Relaxed structures from a DFT study of these cases:
- a regular Si-Si bond with added 2 F near the interface of nitrided SiO2 on Si(001)
- a regular Si-Si bond near the interface of nitrided SiO2 on Si(001)

They can include metastable forms and reference structures, such as a clean host or a free molecule. Learned potentials proposed many of the starting structures, and made any amorphous part.

A periodic cell (F2H5N9O79Si169, charge +1, net moment 1 μB), relaxed in r2SCAN:
264
Lattice="12.1738 0 0 0 12.1738 0 0.1774 0.0424 29.7856" pbc="T T T"
O 0.74 5.76 0.139
O 4.856 9.844 0.181
O 7.21 2.58 0.319
Si 10.69 11.723 0.333
Si 1.606 0.279 0.365
Si 8.757 3.045 0.549
Si 4.027 5.38 0.545
O 1.289 3.399 0.638
Si 10.766 7.877 0.596
Si 6.353 10.365 0.609
Si 5.772 1.907 0.661
Si 8.483 6.993 0.724
Si 3.408 9.275 0.72
Si 0.072 6.335 1.561
Si 9.788 1.261 1.741
Si 1.407 2.206 1.75
Si 10.933 9.874 1.813
Si 4.85 3.666 1.904
Si 8.605 4.961 1.889
Si 3.75 7.284 1.88
Si 7.342 8.64 1.907
Si 6.094 0.034 2.013
Si 2.409 10.932 1.973
Si 11.638 1.841 3.101
Si 10.553 5.437 3.089
Si 1.831 6.755 3.125
Si 8.02 0.617 3.214
Si 3.077 2.971 3.25
Si 6.732 4.32 3.195
Si 5.549 7.918 3.241
Si 9.156 9.284 3.246
Si 0.584 10.304 3.247
Si 4.23 11.638 3.302
Si 9.848 7.323 4.448
Si 12.199 0.028 4.537
Si 7.37 2.475 4.539
Si 11.05 3.648 4.526
Si 2.424 4.885 4.491
Si 6.142 6.103 4.603
Si 1.243 8.505 4.59
Si 4.89 9.756 4.577
Si 3.69 1.248 4.691
Si 8.568 11.028 4.663
Si 5.566 1.858 5.948
Si 9.201 3.079 5.889
Si 0.655 4.278 5.914
Si 4.264 5.489 5.882
Si 8.018 6.72 5.869
Si 11.589 7.92 5.919
Si 3.075 9.135 5.93
Si 6.713 10.383 5.942
Si 1.827 0.625 5.953
Si 10.417 11.614 5.96
Si 6.13 0.025 7.313
Si 9.794 1.27 7.29
Si 1.253 2.471 7.299
Si 4.907 3.687 7.277
Si 8.591 4.904 7.265
Si 12.207 6.101 7.278
Si 3.683 7.303 7.281
Si 7.368 8.534 7.254
Si 11.006 9.755 7.288
Si 2.463 10.964 7.286
Si 7.974 0.632 8.639
Si 3.088 3.069 8.648
Si 6.743 4.308 8.619
Si 10.396 5.513 8.649
Si 1.854 6.707 8.643
Si 5.531 7.92 8.614
Si 9.171 9.152 8.636
Si 0.656 10.35 8.649
Si 4.288 11.585 8.642
Si 11.607 1.875 8.658
Si 12.225 0.022 9.979
Si 3.677 1.233 9.998
Si 7.357 2.467 9.969
Si 11.012 3.703 10.013
Si 2.484 4.898 10.019
Si 6.135 6.119 10.008
Si 9.771 7.334 10.014
Si 1.253 8.528 10.013
Si 4.901 9.744 9.982
Si 8.567 10.974 9.998
Si 5.524 1.855 11.307
Si 9.176 3.099 11.335
Si 6.723 10.363 11.336
Si 10.412 11.58 11.33
Si 1.859 0.611 11.367
Si 0.668 4.277 11.386
Si 4.301 5.552 11.382
Si 7.951 6.714 11.387
Si 11.594 7.945 11.375
Si 3.08 9.129 11.366
Si 9.825 1.26 12.634
Si 6.095 0.025 12.666
Si 1.279 2.43 12.739
Si 4.949 3.692 12.652
Si 8.565 4.879 12.749
Si 12.22 6.117 12.716
Si 7.315 8.549 12.721
Si 10.991 9.783 12.737
Si 2.437 10.936 12.723
Si 3.694 7.368 12.805
Si 7.976 0.679 13.911
Si 3.176 3.05 14.015
Si 4.263 11.564 14.041
Si 11.619 1.775 14.081
Si 6.703 4.291 14.092
Si 10.431 5.463 14.08
Si 1.826 6.722 14.132
Si 9.141 9.174 14.052
Si 0.638 10.31 14.148
Si 5.53 8.01 14.18
Si 8.458 11.061 15.3
Si 3.741 1.226 15.384
Si 7.32 2.399 15.357
Si 11.082 3.618 15.436
Si 2.532 4.838 15.359
Si 9.771 7.32 15.352
Si 6.141 6.119 15.48
Si 12.225 12.131 15.509
Si 1.179 8.498 15.584
Si 4.931 9.896 15.563
F 8.61 4.882 16.449
Si 9.079 3.315 16.604
Si 1.854 0.891 16.741
Si 5.721 1.284 16.657
Si 0.889 3.865 16.702
Si 4.167 5.832 16.726
Si 7.912 7.035 16.726
Si 6.579 11.223 16.736
Si 10.193 11.769 16.676
Si 3.165 8.891 16.816
Si 11.379 8.046 16.873
H 10.843 9.437 16.874
F 9.842 1.193 16.95
O 3.678 7.357 17.037
O 7.257 8.563 17.024
O 1.354 2.379 17.252
H 5.54 1.86 18.016
O 0.722 4.867 17.968
O 2.304 12.138 18.017
O 9.018 3.312 18.232
O 4.224 5.161 18.215
N 9.943 11.157 18.276
O 0.404 10.434 18.423
N 7.149 10.82 18.397
Si 7.022 9.109 18.549
N 2.993 9.48 18.458
Si 1.941 10.783 18.841
Si 8.387 6.691 19.015
O 5.542 8.713 19.02
Si 8.475 11.635 19.125
O 8.252 1.074 19.282
Si 11.178 7.434 19.26
Si 11.201 10.507 19.277
Si 0.835 5.197 19.547
O 7.151 5.774 19.502
O 8.09 8.273 19.459
Si 8.385 2.668 19.567
Si 4.054 8.723 19.622
Si 3.804 5.575 19.737
N 9.93 6.188 19.673
O 0.425 6.766 19.721
O 6.897 3.228 19.95
O 3.692 7.178 19.954
O 2.338 4.952 20.079
N 10.973 8.964 20.105
O 11.868 4.324 20.292
O 1.957 11.032 20.434
O 11.311 11.677 20.413
Si 6.546 4.705 20.545
Si 10.35 4.776 20.712
O 4.948 4.91 20.673
O 8.742 11.139 20.651
N 9.397 3.268 20.846
O 4.036 9.611 20.983
Si 10.073 11.646 21.465
Si 2.916 10.575 21.655
Si 10.738 8.969 21.839
O 7.339 5.012 21.929
O 9.825 0.867 22.148
O 10.482 5.328 22.252
O 9.431 8.142 22.295
O 3.481 11.942 22.3
Si 9.318 2.378 22.357
O 10.48 10.459 22.456
O 12.047 8.438 22.633
O 2.162 9.713 22.782
O 5.844 0.505 23.099
O 7.849 2.233 23.069
O 10.39 2.996 23.38
Si 7.035 5.641 23.386
Si 10.99 4.484 23.544
O 5.441 5.492 23.473
Si 4.302 0.322 23.562
O 0.424 4.44 23.605
O 7.392 7.213 23.555
Si 0.959 9.095 23.642
Si 8.713 8.142 23.757
Si 6.982 1.222 24.009
O 2.892 5.237 24.016
O 3.85 1.777 24.155
O 8.376 9.636 24.317
O 7.795 4.78 24.531
O 7.912 0.064 24.596
Si 4.367 5.42 24.647
O 1.462 7.909 24.617
O 0.368 10.257 24.586
Si 1.566 4.636 24.719
H 9.599 7.497 24.719
O 4.136 11.402 24.748
O 10.377 5.042 24.928
O 10.282 11.432 25.1
Si 8.725 10.98 25.166
O 6.177 1.948 25.259
Si 4.619 2.455 25.443
O 1.865 3.284 25.55
O 4.65 4.076 25.511
O 4.521 6.782 25.506
Si 8.973 4.639 25.639
Si 11.659 10.909 25.753
O 1.082 5.642 25.867
O 5.348 9.388 25.886
Si 0.9 7.216 25.967
Si 4.343 10.647 26.142
O 9.045 3.137 26.246
O 11.503 7.454 26.22
Si 5.261 7.863 26.461
O 0.35 12.056 26.492
O 2.963 9.993 26.714
O 8.354 10.743 26.722
O 6.742 7.369 26.8
N 3.758 2.034 26.9
O 8.705 5.642 26.859
O 11.26 9.887 26.936
Si 2.279 2.927 27.074
O 1.694 7.754 27.255
O 9.219 8.189 27.275
Si 10.816 8.401 27.327
O 4.842 11.733 27.258
O 10.789 1.488 27.488
Si 8.144 7.005 27.487
Si 9.383 2.264 27.573
H 7.257 1.332 27.701
Si 2.861 8.729 27.733
Si 12.236 0.845 27.761
N 8.219 1.046 27.838
O 1.146 2.021 27.751
O 4.296 7.958 27.767
Si 4.196 0.836 28.044
O 2.333 4.243 28.048
Si 8.429 11.55 28.121
O 9.522 3.309 28.828
O 11.355 8.077 28.805
O 9.845 11.338 28.908
O 2.938 0.399 28.974
O 5.33 1.472 29.013
O 7.282 10.86 29.034
O 7.923 6.784 29.063
H 5.12 5.626 29.177
O 2.553 9.186 29.242
N 0.203 0.104 29.35
Si 2.085 4.694 29.6

A periodic cell (F2H5N9O79Si169, charge +2), relaxed in r2SCAN:
264
Lattice="12.1738 0 0 0 12.1738 0 0.1774 0.0424 29.7856" pbc="T T T"
O 0.742 5.755 0.143
O 4.858 9.842 0.188
O 7.212 2.573 0.33
Si 10.692 11.725 0.326
Si 1.608 0.273 0.356
Si 8.757 3.044 0.544
Si 4.028 5.379 0.538
O 1.295 3.393 0.637
Si 10.769 7.878 0.591
Si 6.355 10.366 0.604
Si 5.771 1.904 0.656
Si 8.484 6.993 0.718
Si 3.406 9.273 0.714
Si 0.075 6.336 1.559
Si 9.791 1.261 1.746
Si 1.411 2.204 1.75
Si 10.932 9.875 1.816
Si 4.852 3.669 1.906
Si 8.605 4.961 1.892
Si 3.751 7.279 1.882
Si 7.344 8.639 1.909
Si 6.093 0.033 2.019
Si 2.41 10.931 1.976
Si 11.642 1.84 3.101
Si 10.555 5.437 3.087
Si 1.832 6.756 3.125
Si 8.022 0.616 3.212
Si 3.081 2.97 3.249
Si 6.735 4.318 3.194
Si 5.549 7.918 3.239
Si 9.157 9.285 3.245
Si 0.583 10.306 3.245
Si 4.231 11.635 3.303
Si 0.026 0.029 4.544
Si 7.37 2.474 4.544
Si 11.052 3.649 4.528
Si 2.425 4.885 4.495
Si 9.85 7.32 4.452
Si 6.144 6.102 4.605
Si 1.245 8.505 4.593
Si 4.893 9.753 4.583
Si 3.69 1.249 4.694
Si 8.569 11.028 4.667
Si 5.568 1.855 5.949
Si 9.205 3.078 5.888
Si 0.657 4.277 5.915
Si 4.267 5.489 5.882
Si 8.019 6.719 5.869
Si 11.59 7.922 5.92
Si 3.074 9.136 5.931
Si 6.715 10.384 5.944
Si 1.828 0.625 5.956
Si 10.418 11.613 5.962
Si 6.13 0.025 7.318
Si 9.794 1.269 7.294
Si 1.254 2.47 7.304
Si 4.908 3.685 7.279
Si 8.593 4.902 7.267
Si 12.209 6.102 7.281
Si 3.685 7.302 7.284
Si 7.37 8.533 7.257
Si 11.007 9.754 7.293
Si 2.464 10.964 7.29
Si 7.975 0.633 8.641
Si 3.09 3.069 8.649
Si 6.745 4.306 8.619
Si 10.396 5.514 8.649
Si 1.855 6.707 8.645
Si 5.532 7.921 8.614
Si 9.171 9.152 8.639
Si 4.289 11.584 8.644
Si 11.608 1.874 8.66
Si 0.657 10.35 8.651
Si 12.225 0.021 9.983
Si 3.677 1.232 10
Si 7.357 2.465 9.972
Si 11.012 3.703 10.013
Si 2.486 4.898 10.019
Si 6.137 6.119 10.006
Si 9.772 7.334 10.016
Si 1.254 8.528 10.014
Si 4.902 9.744 9.985
Si 8.568 10.973 10
Si 5.525 1.854 11.309
Si 9.177 3.1 11.336
Si 6.722 10.365 11.337
Si 10.411 11.58 11.333
Si 1.861 0.61 11.368
Si 0.671 4.277 11.386
Si 4.303 5.553 11.382
Si 7.95 6.715 11.386
Si 11.594 7.946 11.377
Si 3.079 9.13 11.367
Si 9.824 1.259 12.636
Si 4.949 3.691 12.648
Si 6.094 0.024 12.668
Si 1.278 2.429 12.737
Si 8.564 4.88 12.746
Si 12.221 6.116 12.712
Si 7.314 8.55 12.719
Si 10.991 9.781 12.738
Si 2.436 10.937 12.724
Si 3.696 7.368 12.802
Si 7.975 0.679 13.913
Si 3.178 3.047 14.016
Si 4.261 11.564 14.041
Si 11.622 1.773 14.083
Si 6.703 4.291 14.092
Si 10.432 5.463 14.081
Si 1.826 6.723 14.133
Si 9.135 9.174 14.053
Si 0.636 10.31 14.149
Si 5.527 8.013 14.182
Si 9.772 7.32 15.348
Si 8.456 11.06 15.302
Si 3.742 1.226 15.386
Si 7.318 2.399 15.356
Si 11.083 3.618 15.433
Si 2.532 4.837 15.35
Si 6.145 6.121 15.471
Si 12.224 12.13 15.513
Si 1.174 8.497 15.582
Si 4.931 9.9 15.565
F 8.611 4.884 16.441
Si 9.078 3.318 16.608
Si 1.855 0.888 16.744
Si 5.721 1.288 16.663
Si 0.893 3.864 16.707
Si 4.167 5.833 16.731
Si 7.912 7.037 16.734
Si 6.575 11.226 16.743
Si 10.191 11.769 16.681
Si 3.162 8.893 16.819
F 9.836 1.193 16.945
Si 11.376 8.046 16.879
H 10.838 9.436 16.868
O 3.679 7.358 17.022
O 7.257 8.563 17.024
O 1.356 2.378 17.248
H 5.535 1.87 18.017
O 0.727 4.871 17.963
O 2.304 12.134 18.016
O 9.012 3.316 18.232
O 4.218 5.161 18.214
N 9.941 11.156 18.277
O 0.4 10.434 18.421
N 7.149 10.82 18.396
N 2.99 9.479 18.457
Si 7.019 9.109 18.552
Si 1.937 10.781 18.844
Si 8.385 6.691 19.024
O 5.537 8.713 19.012
Si 8.474 11.637 19.129
O 8.25 1.075 19.276
Si 11.175 7.434 19.269
Si 11.199 10.508 19.28
Si 0.834 5.197 19.548
O 7.146 5.773 19.496
O 8.087 8.274 19.461
Si 8.382 2.669 19.57
Si 4.052 8.724 19.624
Si 3.801 5.574 19.741
N 9.928 6.189 19.674
O 0.423 6.766 19.719
O 6.894 3.229 19.949
O 3.689 7.177 19.949
O 2.336 4.95 20.079
N 10.97 8.965 20.107
O 11.864 4.321 20.282
O 1.954 11.029 20.435
O 11.309 11.678 20.413
Si 6.545 4.705 20.547
Si 10.349 4.773 20.712
O 4.946 4.91 20.672
O 8.741 11.141 20.652
N 9.395 3.268 20.846
O 4.035 9.612 20.982
Si 10.072 11.648 21.468
Si 2.915 10.576 21.658
Si 10.736 8.969 21.844
O 7.34 5.018 21.926
O 9.822 0.869 22.149
O 10.486 5.328 22.248
O 9.43 8.142 22.296
O 3.48 11.943 22.299
Si 9.316 2.379 22.36
O 10.48 10.46 22.458
O 12.047 8.437 22.632
O 2.163 9.711 22.783
O 5.844 0.505 23.1
O 7.846 2.237 23.068
O 10.388 2.999 23.381
Si 7.033 5.643 23.385
Si 10.992 4.485 23.543
O 5.44 5.487 23.474
Si 4.301 0.324 23.561
O 0.426 4.439 23.602
O 7.386 7.216 23.555
Si 0.959 9.092 23.642
Si 8.707 8.144 23.758
Si 6.981 1.224 24.009
O 2.892 5.236 24.018
O 3.85 1.78 24.154
O 8.371 9.64 24.314
O 7.797 4.783 24.529
O 7.914 0.07 24.599
Si 4.368 5.419 24.648
O 1.463 7.905 24.616
O 0.368 10.252 24.589
Si 1.565 4.634 24.718
H 9.592 7.501 24.723
O 4.134 11.406 24.749
O 10.38 5.048 24.926
O 10.28 11.43 25.102
Si 8.723 10.981 25.163
O 6.178 1.949 25.261
Si 4.62 2.456 25.44
O 1.861 3.281 25.549
O 4.649 4.077 25.516
O 4.523 6.781 25.507
Si 8.976 4.645 25.634
Si 11.659 10.908 25.752
O 1.079 5.638 25.867
O 5.347 9.388 25.883
Si 0.9 7.213 25.965
Si 4.343 10.646 26.139
O 9.051 3.142 26.242
O 11.503 7.456 26.22
Si 5.261 7.863 26.459
O 0.35 12.056 26.49
O 2.963 9.995 26.715
O 8.351 10.742 26.72
O 6.743 7.374 26.804
N 3.759 2.032 26.899
O 8.707 5.644 26.858
O 11.26 9.892 26.942
Si 2.28 2.925 27.07
O 1.695 7.751 27.255
O 9.221 8.19 27.287
Si 10.818 8.403 27.326
O 4.846 11.73 27.258
O 10.793 1.493 27.497
Si 8.145 7.005 27.485
H 7.264 1.325 27.626
Si 9.386 2.267 27.566
Si 2.861 8.727 27.728
Si 12.239 0.847 27.755
N 8.219 1.05 27.826
O 1.153 2.018 27.758
O 4.297 7.96 27.768
Si 4.197 0.832 28.038
O 2.335 4.242 28.046
Si 8.427 11.554 28.112
O 9.519 3.31 28.827
O 11.362 8.08 28.806
O 9.84 11.348 28.91
O 2.941 0.39 28.974
O 5.324 1.47 29.017
O 7.283 10.866 29.035
O 7.922 6.779 29.063
H 5.128 5.627 29.178
O 2.552 9.184 29.241
N 0.205 0.102 29.35
Si 2.085 4.689 29.594

A periodic cell (F2H5N9O79Si169), relaxed in r2SCAN:
264
Lattice="12.1738 0 0 0 12.1738 0 0.1774 0.0424 29.7856" pbc="T T T"
O 0.747 5.767 0.132
O 4.862 9.848 0.169
O 7.214 2.59 0.302
Si 10.695 11.724 0.336
Si 1.61 0.288 0.369
Si 4.035 5.386 0.548
Si 8.762 3.049 0.551
O 1.293 3.408 0.635
Si 10.772 7.877 0.597
Si 6.359 10.368 0.612
Si 5.78 1.913 0.664
Si 8.49 6.996 0.726
Si 3.417 9.279 0.724
Si 0.076 6.337 1.56
Si 9.791 1.263 1.732
Si 1.412 2.211 1.745
Si 10.943 9.876 1.806
Si 4.855 3.666 1.897
Si 8.612 4.964 1.881
Si 3.757 7.291 1.874
Si 7.348 8.645 1.899
Si 6.101 0.038 2.002
Si 2.416 10.936 1.965
Si 11.642 1.845 3.097
Si 10.559 5.439 3.088
Si 1.839 6.757 3.122
Si 8.025 0.62 3.213
Si 3.079 2.974 3.247
Si 6.738 4.325 3.193
Si 5.558 7.92 3.24
Si 9.164 9.286 3.241
Si 0.593 10.304 3.244
Si 4.237 11.644 3.297
Si 9.854 7.329 4.439
Si 0.032 0.03 4.525
Si 7.377 2.478 4.528
Si 11.054 3.65 4.52
Si 2.43 4.886 4.484
Si 6.148 6.107 4.596
Si 1.249 8.508 4.584
Si 4.895 9.762 4.566
Si 3.698 1.25 4.683
Si 8.575 11.031 4.654
Si 1.833 0.628 5.946
Si 5.572 1.864 5.942
Si 9.205 3.082 5.885
Si 0.661 4.281 5.909
Si 4.27 5.492 5.878
Si 8.026 6.724 5.864
Si 11.596 7.921 5.914
Si 3.083 9.137 5.924
Si 6.72 10.384 5.934
Si 10.425 11.618 5.953
Si 7.373 8.538 7.245
Si 6.137 0.029 7.302
Si 9.801 1.272 7.281
Si 1.26 2.473 7.29
Si 4.915 3.691 7.27
Si 8.598 4.909 7.257
Si 12.211 6.103 7.27
Si 3.689 7.305 7.273
Si 11.013 9.758 7.278
Si 2.47 10.966 7.276
Si 7.98 0.635 8.632
Si 3.094 3.072 8.642
Si 6.749 4.312 8.615
Si 10.402 5.514 8.644
Si 1.861 6.709 8.637
Si 5.539 7.922 8.608
Si 9.177 9.155 8.629
Si 0.664 10.353 8.641
Si 4.295 11.588 8.634
Si 11.613 1.878 8.651
Si 12.232 0.024 9.971
Si 3.685 1.236 9.992
Si 7.365 2.471 9.962
Si 11.02 3.705 10.007
Si 2.49 4.901 10.012
Si 6.142 6.123 10.004
Si 9.778 7.337 10.007
Si 1.259 8.53 10.007
Si 4.909 9.747 9.975
Si 8.575 10.977 9.99
Si 5.531 1.858 11.302
Si 9.182 3.101 11.33
Si 6.731 10.365 11.33
Si 10.42 11.583 11.324
Si 1.864 0.614 11.361
Si 0.674 4.28 11.38
Si 4.307 5.554 11.377
Si 7.959 6.716 11.382
Si 11.601 7.948 11.369
Si 3.088 9.131 11.36
Si 9.833 1.263 12.628
Si 4.956 3.695 12.648
Si 6.103 0.028 12.66
Si 1.288 2.433 12.735
Si 8.573 4.881 12.747
Si 12.227 6.12 12.713
Si 7.322 8.551 12.718
Si 10.998 9.786 12.73
Si 2.444 10.939 12.717
Si 3.7 7.371 12.802
Si 7.983 0.681 13.906
Si 3.182 3.054 14.01
Si 9.152 9.176 14.046
Si 4.27 11.567 14.035
Si 11.624 1.779 14.075
Si 6.71 4.294 14.087
Si 10.438 5.465 14.074
Si 1.833 6.724 14.126
Si 0.645 10.312 14.142
Si 5.539 8.011 14.173
Si 9.777 7.322 15.349
Si 8.466 11.064 15.295
Si 3.747 1.23 15.379
Si 7.327 2.402 15.353
Si 11.089 3.62 15.435
Si 2.538 4.841 15.36
Si 6.145 6.12 15.48
Si 12.233 12.135 15.504
Si 1.189 8.501 15.581
Si 4.938 9.897 15.557
F 8.618 4.883 16.452
Si 9.086 3.315 16.597
Si 1.86 0.896 16.734
Si 5.728 1.284 16.65
Si 0.894 3.868 16.694
Si 4.174 5.835 16.719
Si 7.92 7.034 16.716
Si 6.587 11.224 16.728
Si 10.201 11.771 16.67
Si 3.174 8.892 16.809
Si 11.388 8.048 16.866
H 10.852 9.438 16.879
F 9.852 1.194 16.954
O 3.685 7.359 17.046
O 7.266 8.564 17.023
O 1.361 2.383 17.251
H 5.549 1.855 18.012
O 0.726 4.867 17.966
O 2.31 12.143 18.014
O 9.025 3.312 18.229
O 4.234 5.164 18.212
N 9.951 11.159 18.274
O 0.413 10.436 18.424
N 7.156 10.821 18.394
Si 7.031 9.11 18.544
N 3.003 9.485 18.455
Si 1.951 10.787 18.835
Si 8.396 6.692 19.005
O 5.553 8.713 19.023
Si 8.482 11.634 19.12
O 8.26 1.073 19.285
Si 11.187 7.435 19.252
Si 11.208 10.509 19.272
Si 0.843 5.199 19.542
O 7.16 5.775 19.498
O 8.099 8.273 19.456
Si 8.393 2.669 19.562
Si 4.061 8.726 19.616
Si 3.812 5.579 19.731
N 9.938 6.189 19.669
O 0.431 6.767 19.721
O 6.904 3.229 19.949
O 3.7 7.181 19.955
O 2.346 4.956 20.077
N 10.982 8.966 20.102
O 11.877 4.326 20.294
O 1.968 11.04 20.43
O 11.319 11.678 20.412
Si 6.554 4.707 20.54
O 8.748 11.138 20.647
Si 10.358 4.778 20.708
O 4.956 4.913 20.67
N 9.404 3.27 20.843
O 4.044 9.612 20.98
Si 10.078 11.646 21.46
Si 2.925 10.579 21.65
Si 10.747 8.971 21.835
O 7.348 5.015 21.925
O 9.829 0.867 22.144
O 10.489 5.327 22.25
O 9.441 8.143 22.294
O 3.491 11.945 22.297
Si 9.325 2.379 22.353
O 10.487 10.46 22.453
O 12.055 8.443 22.632
O 2.169 9.719 22.776
O 5.853 0.505 23.099
O 7.857 2.235 23.067
O 10.4 2.994 23.374
Si 7.045 5.643 23.382
Si 10.999 4.482 23.541
O 5.45 5.493 23.47
O 7.399 7.217 23.549
Si 4.311 0.322 23.562
O 0.434 4.438 23.6
Si 0.967 9.101 23.64
Si 8.721 8.144 23.756
Si 6.991 1.224 24.009
O 2.901 5.242 24.013
O 3.858 1.778 24.153
O 8.386 9.639 24.315
O 7.808 4.784 24.526
O 7.923 0.066 24.591
Si 4.377 5.424 24.644
O 1.474 7.914 24.612
O 0.38 10.264 24.584
Si 1.575 4.638 24.715
H 9.604 7.495 24.717
O 4.141 11.401 24.744
O 10.388 5.038 24.926
O 10.292 11.431 25.096
Si 8.736 10.982 25.167
O 6.183 1.952 25.255
Si 4.625 2.457 25.444
O 1.877 3.29 25.547
O 4.66 4.079 25.506
O 4.533 6.787 25.499
Si 8.982 4.64 25.639
Si 11.67 10.915 25.754
O 1.084 5.646 25.857
O 5.357 9.393 25.882
Si 0.91 7.222 25.963
Si 4.349 10.65 26.143
O 9.049 3.139 26.245
O 11.513 7.464 26.212
Si 5.272 7.867 26.458
O 0.359 12.063 26.488
O 2.972 9.991 26.711
O 8.365 10.748 26.72
O 6.754 7.374 26.788
N 3.764 2.039 26.899
O 8.716 5.649 26.852
O 11.274 9.891 26.934
Si 2.285 2.933 27.076
O 1.709 7.752 27.249
O 9.229 8.194 27.262
Si 10.826 8.405 27.326
O 4.845 11.74 27.252
O 10.792 1.487 27.474
Si 8.155 7.011 27.484
Si 9.389 2.265 27.576
O 1.145 2.03 27.742
Si 2.872 8.729 27.735
Si 12.24 0.849 27.763
N 8.226 1.047 27.841
H 7.261 1.342 27.765
O 4.308 7.958 27.762
Si 4.203 0.841 28.048
O 2.34 4.25 28.045
Si 8.437 11.55 28.125
O 9.531 3.312 28.826
O 11.36 8.073 28.801
O 9.855 11.332 28.903
O 2.939 0.409 28.969
O 5.34 1.476 29.008
O 7.286 10.861 29.029
O 7.932 6.793 29.056
H 5.121 5.628 29.174
O 2.561 9.185 29.24
N 0.207 0.109 29.345
Si 2.094 4.702 29.602
